Relaxed point defects in MgTiO3 (R-3)

Each is one defect in a periodic cell, named by the atoms that it adds and removes. Nearby atoms may have rearranged, and its site needn't be the most stable one. Unless it was free, the lattice is the bulk crystal's, which may come from another functional.

La in place of one Ti atom (LaMg38O114Ti37, charge -1), relaxed in r2SCAN:
190
Lattice="-12.6344 1.4589 4.6264 -7.5806 -10.2122 -4.6264 5.0537 -11.6711 4.6264" pbc="T T T"
O -6.755 -11.83 -3.503
O -9.398 -10.121 -3.503
O -6.597 -8.686 -3.503
Mg -7.583 -10.212 -2.485
Mg -7.582 -13.126 -2.005
Mg -10.107 -8.756 -2.005
Mg -5.06 -8.755 -2.005
O -5.717 -13.274 -1.158
O -11.167 -10.297 -1.159
O -5.864 -7.066 -1.159
O -5.891 -15.917 -1.119
O -8.555 -14.674 -1.1
O -3.495 -14.725 -1.136
O -10.846 -13.254 -1.097
O -13.535 -11.496 -1.136
O -8.524 -11.545 -1.138
O -3.318 -11.517 -1.097
O -5.958 -10.361 -1.139
O -13.369 -8.825 -1.119
O -3.233 -8.823 -1.1
O -8.267 -8.731 -1.138
O -10.961 -7.14 -1.099
O -8.586 -5.866 -1.097
O -3.488 -5.895 -1.119
O -5.719 -4.416 -1.136
Ti -2.521 -16.081 -0.306
Ti -7.557 -16.044 -0.296
Ti -15.196 -11.661 -0.305
Ti -5.051 -11.731 -0.337
Ti -10.165 -11.646 -0.338
Ti -12.647 -7.318 -0.296
Ti -7.533 -7.26 -0.338
Ti -2.545 -7.274 -0.296
Ti -5.031 -2.894 -0.305
Ti -2.521 -18.988 0.318
Ti -10.099 -14.566 0.314
Ti -5.006 -14.602 0.31
Ti -17.713 -10.208 0.318
Ti -12.673 -10.249 0.31
Ti -2.554 -10.214 0.314
Ti -10.096 -5.856 0.314
Ti -5.07 -5.786 0.31
Ti -2.514 -1.441 0.318
La -7.581 -10.213 0.838
O -6.598 -20.342 1.11
O -4.214 -19.127 1.105
O -6.88 -17.452 1.133
O -1.819 -17.448 1.111
O -9.116 -15.959 1.123
O -4.045 -16.001 1.106
O -11.782 -14.784 1.138
O -6.697 -14.836 1.127
O -1.655 -14.788 1.124
O -4.167 -13.156 1.068
O -14.51 -13.058 1.124
O -9.397 -13.038 1.118
O -6.34 -12.004 1.123
O -11.841 -11.699 1.068
O -16.731 -11.586 1.111
O -1.524 -11.563 1.138
O -14.365 -10.382 1.106
O -9.755 -10.392 1.122
O -4.228 -10.37 1.118
O -16.988 -8.672 1.105
O -12.03 -8.668 1.127
O -1.839 -8.667 1.123
O -6.653 -8.241 1.122
O -14.205 -7.201 1.133
O -9.123 -7.229 1.118
O -4.022 -7.133 1.127
O -16.848 -6 1.109
O -11.793 -6.011 1.123
O -1.664 -5.983 1.133
O -6.741 -5.782 1.067
O -9.443 -4.29 1.138
O -4.339 -4.254 1.106
O 0.697 -4.295 1.109
O -6.584 -2.791 1.125
O -1.547 -2.837 1.105
O -4.199 -1.602 1.111
Mg -10.101 -17.503 2.026
Mg -5.043 -17.511 2.038
Mg 0.018 -17.498 2.018
Mg -7.559 -13.262 2.036
Mg -17.694 -13.152 2.019
Mg -12.696 -13.193 2.032
Mg -2.445 -13.15 2.032
Mg -15.174 -8.762 2.038
Mg -10.236 -8.708 2.036
Mg -4.954 -8.667 2.035
Mg -0.01 -8.748 2.026
Mg -12.638 -4.386 2.026
Mg -2.532 -4.363 2.038
Mg -7.608 -4.294 2.032
Mg -5.074 0.014 2.018
Mg -10.128 -20.421 2.603
Mg -12.633 -16.072 2.62
Mg -7.578 -16.092 2.616
Mg -2.517 -16.052 2.611
Mg -15.174 -11.68 2.611
Mg -10.203 -11.686 2.592
Mg -4.996 -11.744 2.592
Mg 0.016 -11.656 2.621
Mg -12.677 -7.277 2.615
Mg -2.493 -7.268 2.615
Mg 2.53 -7.312 2.603
Mg -7.549 -7.207 2.592
Mg -15.151 -2.904 2.603
Mg -10.132 -2.909 2.621
Mg -5.059 -2.905 2.611
O -8.258 -11.721 3.404
O -5.939 -10.043 3.405
O -8.552 -8.874 3.404
O -10.961 -18.797 3.511
O -13.625 -17.609 3.513
O -8.578 -17.601 3.525
O -15.853 -16.152 3.506
O -10.804 -16.128 3.516
O -5.764 -16.135 3.528
O -13.469 -14.447 3.519
O -8.411 -14.439 3.519
O -3.355 -14.429 3.532
O 1.696 -14.404 3.506
O -11.103 -13.229 3.512
O -0.973 -13.192 3.519
O -13.348 -11.765 3.532
O -3.21 -11.752 3.512
O 1.843 -11.746 3.514
O -0.85 -10.044 3.516
O -13.621 -8.826 3.528
O -3.509 -8.816 3.519
O 1.54 -8.845 3.511
O -10.829 -7.382 3.519
O -0.686 -7.379 3.525
O -13.484 -5.656 3.525
O -8.435 -5.656 3.512
O -3.363 -5.676 3.528
O -11.095 -4.465 3.516
O -6.045 -4.443 3.532
O -13.329 -2.995 3.511
O -8.307 -2.997 3.519
O -10.968 -1.282 3.514
O -8.592 -0.08 3.506
O -6.021 -13.243 3.555
O -10.988 -10.049 3.555
O -5.739 -7.344 3.555
Ti -12.636 -18.975 4.329
Ti -10.106 -14.595 4.323
Ti -5.035 -14.621 4.338
Ti -12.675 -10.215 4.338
Ti -7.583 -10.212 4.303
Ti -2.526 -10.206 4.323
Ti 2.532 -10.206 4.329
Ti -10.116 -5.836 4.323
Ti -5.039 -5.801 4.338
Ti -12.646 -1.455 4.33
Ti -10.111 -17.508 4.938
Ti -12.628 -13.132 4.937
Ti -7.559 -13.146 4.922
Ti -2.532 -13.121 4.937
Ti -10.136 -8.766 4.922
Ti -0.001 -8.753 4.939
Ti -5.054 -8.725 4.922
Ti -12.638 -4.375 4.939
Ti -7.589 -4.383 4.937
O -9.405 -15.961 5.737
O -11.628 -14.504 5.737
O -9.255 -13.277 5.717
O -6.885 -11.584 5.71
O -1.844 -11.569 5.737
O -9.12 -10.131 5.71
O -4.092 -10.128 5.717
O -6.744 -8.922 5.71
O -1.694 -8.916 5.737
O -9.401 -7.231 5.717
O -11.65 -5.76 5.737
O -9.277 -4.563 5.737
O -6.61 -14.499 5.764
O -4.207 -13.297 5.752
O -11.942 -11.594 5.752
O -11.782 -8.912 5.764
O -4.358 -7.226 5.764
O -6.599 -5.746 5.752
Mg -10.104 -11.666 6.647
Mg -5.063 -11.669 6.647
Mg -7.581 -7.302 6.647
Mg -7.583 -10.212 7.225
O -8.563 -11.75 8.132
O -5.761 -10.292 8.132
O -8.425 -8.595 8.132

La in place of one Ti atom (LaMg38O114Ti37, atomic moments summing to 0.9 μB), loosely relaxed in r2SCAN:
190
Lattice="-12.6344 1.4589 4.6264 -7.5806 -10.2122 -4.6264 5.0537 -11.6711 4.6264" pbc="T T T"
O -6.751 -11.828 -3.501
O -9.401 -10.126 -3.508
O -6.598 -8.682 -3.51
Mg -7.586 -10.207 -2.503
Mg -7.584 -13.126 -2.008
Mg -10.116 -8.753 -2.023
Mg -5.058 -8.756 -2.01
O -11.155 -10.304 -1.164
O -5.867 -7.071 -1.174
O -5.888 -15.907 -1.127
O -8.559 -14.677 -1.101
O -3.499 -14.711 -1.139
O -10.862 -13.27 -1.137
O -5.728 -13.252 -1.145
O -13.52 -11.502 -1.133
O -8.529 -11.538 -1.125
O -3.334 -11.511 -1.102
O -5.99 -10.334 -1.118
O -13.357 -8.83 -1.118
O -3.228 -8.825 -1.104
O -8.278 -8.72 -1.147
O -10.96 -7.134 -1.105
O -8.58 -5.857 -1.124
O -3.494 -5.904 -1.115
O -5.729 -4.429 -1.138
Ti -10.198 -11.713 -0.389
Ti -7.548 -7.222 -0.384
Ti -2.524 -16.076 -0.318
Ti -7.547 -16.046 -0.305
Ti -15.194 -11.669 -0.312
Ti -5.062 -11.707 -0.327
Ti -12.646 -7.297 -0.303
Ti -2.526 -7.287 -0.298
Ti -5.037 -2.903 -0.32
Ti -2.523 -18.984 0.307
Ti -10.09 -14.602 0.315
Ti -5.007 -14.594 0.304
Ti -17.711 -10.209 0.315
Ti -12.683 -10.208 0.284
Ti -2.547 -10.219 0.307
Ti -10.106 -5.854 0.309
Ti -5.035 -5.808 0.29
Ti -2.517 -1.446 0.309
La -7.661 -10.153 0.811
O -6.597 -20.342 1.106
O -4.214 -19.127 1.097
O -6.878 -17.442 1.123
O -1.823 -17.441 1.1
O -9.115 -15.967 1.128
O -4.048 -15.991 1.099
O -11.782 -14.776 1.124
O -6.7 -14.815 1.117
O -1.663 -14.776 1.113
O -14.489 -13.055 1.112
O -4.206 -13.132 1.077
O -9.408 -13.038 1.092
O -6.379 -11.91 1.134
O -11.78 -11.668 1.057
O -16.719 -11.586 1.108
O -1.521 -11.57 1.128
O -14.348 -10.378 1.103
O -9.799 -10.408 1.145
O -4.214 -10.374 1.121
O -16.993 -8.674 1.109
O -12.018 -8.662 1.12
O -1.833 -8.669 1.116
O -6.601 -8.275 1.108
O -14.197 -7.203 1.125
O -9.109 -7.247 1.091
O -4.012 -7.142 1.126
O -16.848 -6.002 1.109
O -11.79 -6.012 1.122
O -1.66 -5.99 1.128
O -6.745 -5.863 1.061
O -9.435 -4.301 1.127
O -4.347 -4.274 1.098
O 0.7 -4.291 1.111
O -6.593 -2.816 1.11
O -1.547 -2.836 1.106
O -4.205 -1.616 1.102
Mg -10.104 -17.513 2.027
Mg -5.046 -17.505 2.02
Mg 0.012 -17.498 2.004
Mg -12.681 -13.184 2.03
Mg -7.563 -13.24 2.026
Mg -17.69 -13.144 2.016
Mg -2.462 -13.14 2.023
Mg -15.176 -8.76 2.033
Mg -0.003 -8.749 2.023
Mg -12.638 -4.38 2.026
Mg -2.53 -4.377 2.021
Mg -7.606 -4.326 2.024
Mg -5.068 0.004 2.001
Mg -10.246 -8.675 2.062
Mg -4.918 -8.689 2.05
Mg -10.126 -20.425 2.601
Mg -12.634 -16.069 2.615
Mg -7.574 -16.081 2.609
Mg -2.514 -16.034 2.588
Mg -15.172 -11.676 2.609
Mg -10.185 -11.713 2.634
Mg -5.005 -11.734 2.598
Mg 0.016 -11.662 2.616
Mg -12.683 -7.276 2.618
Mg -2.482 -7.272 2.617
Mg 2.532 -7.31 2.599
Mg -7.549 -7.223 2.6
Mg -15.151 -2.909 2.602
Mg -10.127 -2.909 2.615
Mg -5.084 -2.917 2.585
O -8.259 -11.718 3.399
O -5.929 -10.039 3.414
O -8.548 -8.883 3.376
O -10.957 -18.802 3.514
O -13.623 -17.61 3.507
O -8.574 -17.597 3.518
O -15.853 -16.148 3.496
O -10.804 -16.134 3.514
O -5.762 -16.141 3.527
O -13.471 -14.443 3.512
O -8.417 -14.432 3.508
O -3.361 -14.426 3.522
O 1.693 -14.413 3.501
O -11.106 -13.241 3.508
O -6.026 -13.244 3.542
O -0.976 -13.2 3.512
O -13.338 -11.764 3.516
O -3.211 -11.753 3.512
O 1.843 -11.751 3.508
O -10.982 -10.049 3.55
O -0.845 -10.046 3.514
O -13.622 -8.833 3.52
O -3.497 -8.816 3.525
O 1.543 -8.845 3.507
O -10.833 -7.378 3.521
O -5.734 -7.352 3.547
O -0.68 -7.379 3.521
O -13.48 -5.655 3.517
O -8.434 -5.663 3.505
O -3.357 -5.681 3.528
O -11.093 -4.462 3.513
O -6.048 -4.458 3.515
O -13.328 -2.995 3.512
O -8.299 -3.001 3.511
O -10.965 -1.282 3.513
O -8.585 -0.083 3.505
Ti -12.639 -18.977 4.324
Ti -10.106 -14.603 4.324
Ti -5.037 -14.615 4.33
Ti -12.67 -10.219 4.333
Ti -7.575 -10.213 4.302
Ti -2.519 -10.212 4.324
Ti 2.535 -10.209 4.32
Ti -10.114 -5.831 4.323
Ti -5.041 -5.81 4.332
Ti -12.644 -1.453 4.326
Ti -10.118 -17.511 4.937
Ti -12.63 -13.137 4.934
Ti -7.561 -13.149 4.917
Ti -2.533 -13.127 4.931
Ti -10.137 -8.767 4.927
Ti 0.003 -8.754 4.934
Ti -5.049 -8.73 4.926
Ti -12.63 -4.369 4.938
Ti -7.584 -4.383 4.931
O -9.406 -15.963 5.734
O -11.631 -14.505 5.736
O -9.256 -13.281 5.712
O -4.209 -13.303 5.745
O -11.939 -11.596 5.742
O -6.884 -11.585 5.701
O -1.841 -11.58 5.736
O -9.117 -10.132 5.701
O -4.088 -10.13 5.72
O -6.745 -8.922 5.704
O -1.685 -8.922 5.74
O -9.397 -7.232 5.71
O -11.645 -5.756 5.735
O -6.595 -5.747 5.743
O -9.271 -4.559 5.731
O -6.608 -14.5 5.757
O -11.78 -8.914 5.761
O -4.356 -7.225 5.761
Mg -10.103 -11.669 6.641
Mg -5.061 -11.672 6.643
Mg -7.58 -7.301 6.641
Mg -7.582 -10.214 7.222
O -8.564 -11.752 8.129
O -5.758 -10.296 8.13
O -8.423 -8.595 8.126
